Crystal record: LaAlSe3 (I-4m2)

The formula and the starting structure were drawn at random, so another structure may well be more stable.

How was it computed?
Structure relaxed by PBEsol in the program VASP. Also run on that structure: G0W0@PBE (VASP) and r2SCAN (GPAW). Relaxed separately: the machine-learned potential PET-OMat-S+D3(BJ).

Computing times, on virtual CPUs of a shared server
Method | k-points | One run
PBEsol (VASP) | 7×7×7 | not given
r2SCAN (GPAW) | 7×7×7 | 22 min on 2 CPUs
HSE06 (PySCF) | 4×4×4 | not given
G0W0@PBE (VASP) | 3×3×3 | not given
PET-OMat-S+D3(BJ) | n/a | under 1 s on 1 CPU
One run is the wall time to compute the 5-atom cell from scratch, at fixed geometry with those k-points, plus any analysis of its bands, orbitals and charges, which differs between methods.

The G0W0@PBE gap is rough, as its k-mesh is coarse.

Where are the atoms?
The crystal is tetragonal (I-4m2). Its primitive cell in extended XYZ format, in Å:
5
Lattice="0 -4.1214 0 -4.1214 0 0 2.0607 -2.0607 -8.5545" pbc="T T T"
Al -2.061 -2.061 0
Se -2.061 -4.121 -1.313
Se 0 -2.061 -4.277
Se -2.061 -4.121 -7.241
La -2.061 -4.121 -4.277

La has 6 Se at 2.91 to 2.96 Å; Al has 4 Se at 2.44 Å.

What does the calculation predict?
Band gap (eV): PBEsol gives 0.16, G0W0@PBE gives 1.20, r2SCAN gives 0.55
Formation energy (eV/atom): PBEsol gives −1.258, PET-OMat-S+D3(BJ) gives −1.272
Volume per atom (Å³): PBEsol gives 29.06, PET-OMat-S+D3(BJ) gives 29.17
Highest TO phonon at Γ (cm⁻¹): PBEsol gives 358, PET-OMat-S+D3(BJ) gives 363

What is known of its stability?
At 0 K, PBEsol finds it unstable against strain.